Relaxed surfaces of Ti3MoRe2 (Cmmm)

Miller indices refer to the conventional cell with roughly a = 4.4 Å, b = 13.2 Å, c = 3.1 Å. A slab's termination, or an adsorbate's site, needn't be the most stable one. Unless it was free, the lattice is the bulk crystal's, which may come from another functional.

A (010) slab (2 Mo, 4 Re and 6 Ti atoms), relaxed in r2SCAN with the first 4 atoms held:
12
Lattice="3.1162 0 0 0 4.4019 0 0 0 25.7808" pbc="T T F"
Ti 0 0 11.739
Re 1.558 2.201 11.789
Mo 1.558 0 13.992
Ti 0 2.201 13.992
Mo 1.558 2.201 7.343
Ti 0 0 7.447
Re 1.558 0 9.549
Ti 0 2.201 9.589
Ti 0 0 16.234
Re 1.558 2.201 16.222
Re 1.558 0 18.369
Ti 0 2.201 18.357

A (110) slab (4 Mo, 8 Re and 12 Ti atoms), relaxed in r2SCAN with the first 10 atoms held:
24
Lattice="3.1162 0 0 0 6.9969 0 0 0 30.7052" pbc="T T F"
Re 1.558 4.86 12.216
Ti 0 2.769 12.909
Re 1.558 0.679 13.602
Ti 0 5.6 14.29
Mo 1.558 3.462 14.998
Ti 0 1.323 15.707
Re 1.558 6.245 16.395
Ti 0 4.154 17.088
Re 1.558 2.063 17.78
Ti 0 6.985 18.468
Ti 0 5.445 7.535
Re 1.558 3.507 8.051
Ti 0 1.452 8.698
Re 1.558 6.264 9.391
Ti 0 4.195 10.166
Mo 1.558 2.073 10.777
Ti 0 6.955 11.513
Mo 1.558 4.819 19.136
Ti 0 2.696 19.891
Re 1.558 0.655 20.664
Ti 0 5.528 21.137
Re 1.558 3.498 22.011
Ti 0 1.272 22.619
Mo 1.558 5.713 23.144

A (131) slab (5 Mo, 10 Re and 15 Ti atoms), relaxed in r2SCAN:
30
Lattice="5.3933 0 0 0.0042 7.6594 0 0 0 23.5605" pbc="T T F"
Mo 0.912 6.409 7.349
Ti 1.793 1.32 7.438
Re 4.497 1.298 7.428
Ti 0.018 3.783 7.433
Ti 3.587 6.45 7.434
Re 2.696 3.853 7.453
Mo 4.501 5.134 9.534
Re 2.687 0.023 9.562
Ti 5.392 0.045 9.595
Re 0.894 2.579 9.578
Ti 3.59 2.552 9.584
Ti 1.795 5.141 9.581
Ti 1.787 1.28 11.781
Re 4.486 1.313 11.788
Mo 2.692 3.859 11.78
Ti 5.389 3.859 11.78
Re 0.899 6.405 11.773
Ti 3.598 6.438 11.779
Re 2.694 0.036 13.998
Ti 5.382 0.014 13.966
Mo 0.884 2.583 14.027
Ti 3.59 2.577 13.979
Re 4.491 5.138 13.983
Ti 1.795 5.166 13.977
Ti 1.798 1.268 16.126
Re 2.689 3.864 16.108
Ti 5.367 3.934 16.127
Re 0.888 6.42 16.133
Ti 3.592 6.398 16.122
Mo 4.473 1.309 16.211

A (130) slab (5 Mo, 10 Re and 15 Ti atoms), relaxed in r2SCAN with the first 12 atoms held:
30
Lattice="3.1162 0 0 0 9.3654 0 0 0 28.7832" pbc="T T F"
Ti 0 6.207 12.041
Ti 0 9.356 12.013
Ti 0 3.058 12.068
Re 1.558 1.507 13.609
Re 1.558 4.645 13.593
Mo 1.558 7.759 13.601
Ti 0 3.094 15.135
Ti 0 6.161 15.19
Ti 0 9.311 15.162
Mo 1.558 1.497 16.723
Re 1.558 4.611 16.731
Re 1.558 7.749 16.715
Mo 1.558 1.148 7.225
Re 1.558 8.206 7.347
Re 1.558 4.614 7.836
Ti 0 2.804 8.788
Ti 0 6.484 8.761
Ti 0 9.34 9.111
Mo 1.558 4.651 10.207
Re 1.558 1.549 10.508
Re 1.558 7.749 10.496
Ti 0 3.057 18.285
Ti 0 6.187 18.264
Ti 0 9.27 18.285
Re 1.558 1.474 19.899
Mo 1.558 4.608 19.909
Re 1.558 7.735 19.901
Ti 0 3.01 21.266
Ti 0 6.183 21.263
Ti 0 9.278 21.256

A (120) slab (6 Mo, 12 Re and 18 Ti atoms), relaxed in r2SCAN:
36
Lattice="3.1162 0 0 0 15.936 0 0 0 25.1086" pbc="T T F"
Re 1.558 14.647 7.513
Ti 0 5.901 7.617
Mo 1.558 1.063 7.858
Ti 0 9.099 8.096
Ti 0 12.487 8.488
Re 1.558 4.149 8.627
Re 1.558 7.243 9.181
Ti 0 15.381 9.39
Mo 1.558 10.397 9.637
Ti 0 2.411 9.764
Re 1.558 13.471 10.329
Ti 0 5.485 10.52
Ti 0 8.507 11.039
Re 1.558 0.641 11.086
Ti 0 11.588 11.502
Mo 1.558 3.685 11.661
Re 1.558 6.706 12.338
Ti 0 14.655 12.255
Re 1.558 9.773 12.77
Ti 0 1.824 12.853
Mo 1.558 12.795 13.448
Ti 0 4.892 13.606
Re 1.558 15.839 14.022
Ti 0 7.972 14.07
Ti 0 10.995 14.589
Re 1.558 3.009 14.779
Ti 0 14.069 15.344
Mo 1.558 6.082 15.472
Ti 0 1.098 15.718
Re 1.558 9.236 15.928
Re 1.558 12.331 16.481
Ti 0 3.992 16.621
Ti 0 7.38 17.012
Mo 1.558 15.416 17.251
Ti 0 10.578 17.492
Re 1.558 1.832 17.596

A (150) slab (10 Mo, 20 Re and 30 Ti atoms), relaxed in r2SCAN:
60
Lattice="3.1162 0 0 0 25.7074 0 0 0 26.0727" pbc="T T F"
Ti 0 0.027 7.487
Re 1.558 17.194 7.923
Re 1.558 4.545 7.95
Ti 0 22.62 8.187
Mo 1.558 2.07 8.406
Ti 0 9.923 8.362
Mo 1.558 14.863 8.391
Ti 0 19.433 8.77
Ti 0 6.709 8.867
Re 1.558 24.584 9.125
Re 1.558 11.773 9.278
Ti 0 3.752 9.802
Ti 0 16.525 9.832
Re 1.558 21.484 9.827
Re 1.558 8.709 9.976
Ti 0 0.723 10.394
Ti 0 13.564 10.369
Mo 1.558 5.69 10.735
Mo 1.558 18.481 10.676
Ti 0 23.428 11.055
Ti 0 10.589 11.208
Re 1.558 2.58 11.565
Re 1.558 15.411 11.58
Ti 0 20.392 11.78
Ti 0 7.567 11.938
Re 1.558 12.406 12.299
Re 1.558 25.27 12.253
Ti 0 4.525 12.698
Ti 0 17.392 12.694
Mo 1.558 22.258 12.936
Mo 1.558 9.439 13.137
Ti 0 1.465 13.375
Ti 0 14.306 13.378
Re 1.558 6.428 13.82
Re 1.558 19.292 13.773
Ti 0 24.131 14.135
Ti 0 11.305 14.293
Re 1.558 3.41 14.508
Re 1.558 16.286 14.493
Ti 0 21.108 14.864
Ti 0 8.27 15.018
Mo 1.558 0.3 15.338
Mo 1.558 13.216 15.397
Ti 0 5.267 15.678
Ti 0 18.133 15.704
Re 1.558 22.988 16.097
Re 1.558 10.213 16.245
Ti 0 15.173 16.241
Ti 0 2.238 16.27
Re 1.558 19.925 16.795
Re 1.558 7.113 16.947
Ti 0 24.988 17.205
Ti 0 12.265 17.302
Mo 1.558 3.92 17.667
Mo 1.558 16.834 17.682
Ti 0 21.774 17.71
Ti 0 9.077 17.885
Re 1.558 1.445 18.122
Re 1.558 14.503 18.15
Ti 0 5.964 18.586

A (021) slab (10 Mo, 20 Re and 30 Ti atoms), relaxed in r2SCAN:
60
Lattice="4.4019 0 0 0 14.6728 0 0 0 28.8057" pbc="T T F"
Mo 2.201 1.933 7.219
Ti 0 3.988 7.932
Ti 2.201 11.257 7.972
Re 0 1.457 8.346
Re 2.201 8.864 8.45
Ti 0 13.404 8.831
Ti 2.201 6.202 8.866
Re 2.201 3.367 9.172
Re 0 10.643 9.203
Ti 2.201 0.67 9.73
Ti 0 8.086 9.755
Mo 0 5.366 10.094
Mo 2.201 12.648 10.115
Ti 0 2.688 10.668
Ti 2.201 10.004 10.665
Re 0 0.005 11.064
Re 2.201 7.378 11.111
Ti 2.201 4.729 11.582
Ti 0 12.049 11.56
Re 2.201 2.035 12.033
Re 0 9.39 12.076
Ti 0 6.722 12.527
Ti 2.201 14.046 12.525
Mo 0 4.001 13.047
Mo 2.201 11.342 13.038
Ti 0 1.309 13.435
Ti 2.201 8.658 13.461
Re 2.201 6.018 13.913
Re 0 13.363 13.917
Ti 2.201 3.35 14.388
Ti 0 10.717 14.418
Re 2.201 0.704 14.889
Re 0 8.049 14.893
Ti 0 5.409 15.345
Ti 2.201 12.758 15.371
Mo 0 2.726 15.767
Mo 2.201 10.066 15.759
Ti 0 0.021 16.28
Ti 2.201 7.345 16.278
Re 2.201 4.677 16.73
Re 0 12.032 16.773
Ti 2.201 2.019 17.246
Ti 0 9.338 17.224
Re 0 6.69 17.695
Re 2.201 14.062 17.742
Ti 0 4.063 18.141
Ti 2.201 11.38 18.138
Mo 0 1.419 18.69
Mo 2.201 8.701 18.712
Ti 2.201 5.981 19.051
Ti 0 13.398 19.076
Re 2.201 3.424 19.603
Re 0 10.7 19.634
Ti 0 7.865 19.939
Ti 2.201 0.663 19.975
Re 0 5.203 20.356
Re 2.201 12.611 20.46
Ti 0 2.81 20.834
Ti 2.201 10.08 20.874
Mo 0 12.134 21.586

A (041) slab (10 Mo, 20 Re and 30 Ti atoms), relaxed in r2SCAN:
60
Lattice="8.8038 0 0 2.201 9.108 0 0 0 26.062" pbc="T T F"
Mo 4.389 8.013 7.666
Ti 6.592 1.588 7.937
Ti 2.204 1.686 7.923
Re 2.311 4.48 8.381
Re 6.476 4.479 8.372
Ti 2.017 7.167 8.5
Ti 6.777 7.166 8.495
Re 4.356 0.563 8.92
Re 8.851 0.586 8.906
Mo 4.399 5.917 9.171
Ti 4.417 3.175 9.312
Ti 8.782 3.24 9.277
Mo 8.799 5.828 9.542
Ti 8.805 8.627 10.041
Ti 4.397 8.618 10.091
Re 6.607 2.179 10.349
Re 2.192 2.205 10.38
Ti 2.214 4.883 10.787
Ti 6.582 4.877 10.784
Re 2.188 7.529 11.109
Re 6.613 7.521 11.109
Ti 4.41 1.07 11.535
Ti 8.794 1.071 11.524
Mo 4.399 3.78 11.92
Mo 8.803 3.798 11.893
Ti 4.397 6.48 12.257
Ti 8.808 6.503 12.291
Re 2.197 0.019 12.666
Re 6.607 0.024 12.659
Ti 2.201 2.711 13.031
Ti 6.603 2.711 13.031
Re 2.205 5.402 13.396
Re 6.599 5.397 13.403
Ti 2.206 8.05 13.805
Ti 6.599 8.027 13.771
Mo 8.807 1.642 14.142
Mo 4.403 1.624 14.169
Ti 4.412 4.35 14.538
Ti 8.796 4.352 14.527
Re 4.415 7 14.953
Re 8.794 7.008 14.953
Ti 2.188 0.539 15.275
Ti 6.624 0.545 15.278
Re 2.21 3.216 15.682
Re 6.599 3.242 15.713
Ti 2.206 5.912 15.971
Ti 6.601 5.902 16.021
Mo 6.608 8.701 16.52
Ti 4.424 2.182 16.785
Ti 8.789 2.247 16.75
Mo 2.204 8.613 16.891
Re 8.85 4.858 17.142
Re 4.354 4.836 17.156
Ti 4.586 7.362 17.562
Ti 8.629 7.364 17.567
Re 2.091 0.942 17.681
Re 6.73 0.943 17.69
Ti 2.198 3.735 18.139
Ti 6.614 3.834 18.125
Mo 2.214 6.517 18.396

A (111) slab (5 Mo, 10 Re and 15 Ti atoms), relaxed in r2SCAN:
30
Lattice="5.3933 0 0 -1.7964 6.7623 0 0 0 26.3617" pbc="T T F"
Ti 1.923 1.912 7.511
Re 4.648 1.899 7.632
Mo -0.825 6.292 8.115
Ti 1.859 6.283 8.22
Re 0.854 3.883 8.954
Ti 3.605 3.854 9.062
Re 2.717 1.442 9.855
Ti 0.028 1.465 9.905
Ti 0.011 5.804 10.663
Mo 2.697 5.781 10.658
Re -0.891 3.401 11.52
Ti 1.809 3.363 11.533
Re 0.91 0.962 12.357
Ti 3.606 0.994 12.357
Mo 0.892 5.327 13.181
Ti 3.589 5.327 13.181
Ti -0.026 2.898 14.005
Re 2.67 2.93 14.005
Ti 1.772 0.53 14.829
Re 4.472 0.492 14.841
Mo -0.913 4.873 15.704
Ti 1.773 4.851 15.699
Ti 3.553 2.427 16.456
Re 0.863 2.451 16.507
Ti 5.368 0.039 17.3
Re 2.726 0.01 17.408
Ti -0.075 4.371 18.141
Mo 2.609 4.363 18.246
Re 4.326 1.993 18.729
Ti 1.658 1.98 18.85

A (151) slab (12 Mo, 24 Re and 36 Ti atoms), relaxed in r2SCAN:
72
Lattice="5.3933 0 0 -1.7839 18.3894 0 0 0 25.7232" pbc="T T F"
Mo 2.473 0.05 7.549
Ti 5.323 0.339 7.509
Re 0.789 2.619 8.071
Ti 3.481 2.616 8.087
Ti -0.151 11.751 8.122
Re 2.538 11.771 8.242
Ti 1.763 5.007 8.644
Re 4.443 5.014 8.645
Ti 3.504 14.125 8.59
Re 0.791 14.199 8.615
Mo -0.694 16.642 8.973
Mo 2.659 7.483 9.085
Ti -0.089 7.468 9.189
Ti 1.865 16.701 9.234
Re 0.952 9.916 9.734
Re 4.461 0.78 9.81
Ti 3.61 9.911 9.85
Ti 1.767 0.785 9.883
Re 2.665 3.254 10.445
Re -0.924 12.397 10.423
Ti -0.038 3.225 10.45
Ti 1.77 12.389 10.457
Mo 0.879 5.727 11.013
Ti 3.565 5.726 11.037
Ti -0.006 14.89 11.005
Mo 2.699 14.895 10.978
Ti 1.788 8.188 11.631
Re 4.486 8.16 11.603
Re 0.904 17.359 11.617
Ti 3.608 17.385 11.664
Ti 3.576 1.417 12.282
Re 0.879 1.455 12.28
Ti -0.007 10.594 12.257
Re 2.696 10.613 12.266
Mo 0.898 13.101 12.849
Ti 1.793 3.928 12.872
Mo 4.499 3.93 12.874
Ti 3.605 13.103 12.851
Re -0.875 15.576 13.444
Ti 1.822 15.614 13.441
Ti 0.011 6.437 13.466
Re 2.701 6.418 13.457
Ti 3.609 8.843 14.092
Re 0.911 8.871 14.121
Ti 0.005 18.035 14.059
Re 2.71 18.061 14.106
Ti 0.011 2.141 14.718
Mo 2.698 2.136 14.745
Mo -0.875 11.304 14.71
Ti 1.833 11.305 14.687
Re 0.928 4.634 15.301
Ti 3.628 4.642 15.266
Ti 0.043 13.805 15.273
Re 2.732 13.777 15.278
Ti 3.631 16.246 15.84
Ti 1.787 7.12 15.873
Re 0.937 16.251 15.913
Re 4.445 7.115 15.989
Ti 3.532 0.33 16.489
Ti 0.093 9.563 16.535
Mo 2.738 9.548 16.638
Mo 0.698 0.389 16.75
Re 4.607 2.832 17.108
Ti 1.893 2.906 17.133
Re 0.954 12.017 17.078
Ti 3.634 12.024 17.079
Re 2.859 5.26 17.481
Ti 0.155 5.28 17.601
Ti 1.916 14.415 17.636
Re -0.785 14.412 17.652
Ti 0.074 16.692 18.214
Mo 2.924 16.981 18.174

A (101) slab (9 Mo, 18 Re and 27 Ti atoms), relaxed in r2SCAN:
54
Lattice="5.3933 0 0 0 13.2834 0 0 0 24.8736" pbc="T T F"
Ti 5.173 4.281 7.431
Ti 5.173 9.003 7.431
Mo 2.382 0 7.537
Ti 5.194 0 7.456
Re 2.466 4.495 7.581
Re 2.466 8.789 7.581
Mo 1.159 6.642 8.382
Re 0.886 2.179 8.58
Ti 3.73 6.642 8.643
Re 0.886 11.105 8.58
Ti 3.528 2.24 8.674
Ti 3.528 11.043 8.674
Mo 4.421 0 9.834
Ti 1.727 0 9.937
Ti 1.778 4.404 9.928
Re 4.486 4.428 9.853
Ti 1.778 8.879 9.928
Re 4.486 8.855 9.853
Re 2.676 2.219 11.175
Ti 5.369 2.248 11.178
Ti 0.019 6.642 11.159
Mo 2.707 6.642 11.153
Ti 5.369 11.036 11.178
Re 2.676 11.064 11.175
Mo 0.904 0 12.437
Ti 3.601 0 12.437
Ti 3.601 4.437 12.437
Re 0.904 4.451 12.437
Re 0.904 8.832 12.437
Ti 3.601 8.846 12.437
Ti 1.833 2.248 13.696
Re 4.526 2.219 13.699
Ti 1.79 6.642 13.715
Mo 4.495 6.642 13.721
Ti 1.833 11.036 13.696
Re 4.526 11.064 13.699
Ti 0.082 0 14.936
Ti 0.031 4.404 14.946
Ti 0.031 8.879 14.946
Mo 2.781 0 15.04
Re 2.716 4.428 15.02
Re 2.716 8.855 15.02
Ti 3.674 2.24 16.2
Ti 3.472 6.642 16.231
Ti 3.674 11.043 16.2
Re 0.922 2.179 16.293
Re 0.922 11.105 16.293
Mo 0.65 6.642 16.492
Mo 4.82 0 17.337
Re 4.736 4.495 17.293
Re 4.736 8.789 17.293
Ti 2.008 0 17.418
Ti 2.029 4.281 17.443
Ti 2.029 9.003 17.443

A (001) slab (20 Mo, 40 Re and 60 Ti atoms), relaxed in r2SCAN with the first 48 atoms held:
120
Lattice="6.9969 0 0 1.4581 16.7139 0 0 0 28.723" pbc="T T F"
Ti 0 0 12.024
Ti 4.166 1.381 12.024
Ti 1.446 2.798 12.024
Ti 5.612 4.178 12.024
Ti 2.781 5.559 12.024
Ti 7.058 6.976 12.024
Ti 4.227 8.357 12.024
Ti 1.397 9.738 12.024
Ti 5.673 11.155 12.024
Ti 2.843 12.535 12.024
Ti 7.009 13.916 12.024
Ti 4.289 15.333 12.024
Re 2.091 0.693 13.582
Mo 6.305 2.089 13.582
Re 3.521 3.486 13.582
Re 0.706 4.871 13.582
Mo 4.92 6.268 13.582
Re 2.137 7.664 13.582
Re 6.318 9.05 13.582
Mo 3.535 10.446 13.582
Re 7.749 11.843 13.582
Re 4.934 13.228 13.582
Mo 2.15 14.625 13.582
Re 6.364 16.021 13.582
Ti 0 0 15.141
Ti 4.166 1.381 15.141
Ti 1.446 2.798 15.141
Ti 5.612 4.178 15.141
Ti 2.781 5.559 15.141
Ti 7.058 6.976 15.141
Ti 4.227 8.357 15.141
Ti 1.397 9.738 15.141
Ti 5.673 11.155 15.141
Ti 2.843 12.535 15.141
Ti 7.009 13.916 15.141
Ti 4.289 15.333 15.141
Re 2.091 0.693 16.699
Mo 6.305 2.089 16.699
Re 3.521 3.486 16.699
Re 0.706 4.871 16.699
Mo 4.92 6.268 16.699
Re 2.137 7.664 16.699
Re 6.318 9.05 16.699
Mo 3.535 10.446 16.699
Re 7.749 11.843 16.699
Re 4.934 13.228 16.699
Mo 2.15 14.625 16.699
Re 6.364 16.021 16.699
Mo 6.004 1.769 7.287
Mo 5.221 6.588 7.287
Mo 3.599 10.89 7.278
Mo 2.087 14.181 7.278
Re 2.433 0.922 7.424
Re 1.794 7.435 7.424
Re 6.319 8.706 7.442
Re 6.363 16.365 7.442
Re 3.239 3.246 7.457
Re 0.988 5.111 7.457
Re 7.874 12.126 7.453
Re 4.809 12.945 7.453
Ti 5.612 4.178 8.824
Ti 1.343 2.778 8.936
Ti 2.884 5.579 8.936
Ti 4.169 8.39 8.87
Ti 1.424 9.752 8.869
Ti 5.687 11.104 8.922
Ti 6.996 13.966 8.922
Ti 4.262 15.319 8.869
Ti 1.517 16.681 8.87
Ti 4.185 1.43 9.093
Ti 7.039 6.927 9.093
Ti 2.843 12.535 9.085
Re 2.094 0.685 10.442
Mo 6.311 2.1 10.443
Mo 4.913 6.257 10.443
Re 2.134 7.672 10.442
Re 6.316 9.048 10.443
Mo 3.533 10.421 10.437
Re 7.729 11.842 10.442
Re 4.953 13.229 10.442
Mo 2.152 14.65 10.437
Re 6.366 16.022 10.443
Re 3.504 3.501 10.453
Re 0.724 4.856 10.453
Ti 4.18 1.385 18.247
Ti 1.432 2.793 18.248
Ti 2.796 5.564 18.248
Ti 7.044 6.972 18.247
Ti 1.409 9.742 18.247
Ti 5.66 11.15 18.247
Ti 7.022 13.921 18.247
Ti 4.276 15.329 18.247
Ti 0 0 18.259
Ti 5.612 4.178 18.259
Ti 4.228 8.357 18.259
Ti 2.843 12.535 18.258
Re 2.106 0.698 19.869
Mo 6.304 2.089 19.886
Re 3.507 3.481 19.868
Re 0.721 4.876 19.868
Mo 4.92 6.268 19.886
Re 2.122 7.659 19.869
Re 6.333 9.054 19.869
Mo 3.535 10.447 19.885
Re 7.734 11.838 19.869
Re 4.948 13.233 19.869
Mo 2.15 14.624 19.885
Re 6.35 16.017 19.869
Ti 0 0 21.23
Ti 4.19 1.388 21.225
Ti 1.421 2.79 21.225
Ti 5.612 4.178 21.23
Ti 2.806 5.567 21.225
Ti 7.034 6.968 21.225
Ti 4.227 8.357 21.23
Ti 1.421 9.746 21.224
Ti 5.65 11.147 21.225
Ti 2.843 12.535 21.229
Ti 7.033 13.924 21.225
Ti 4.265 15.325 21.224
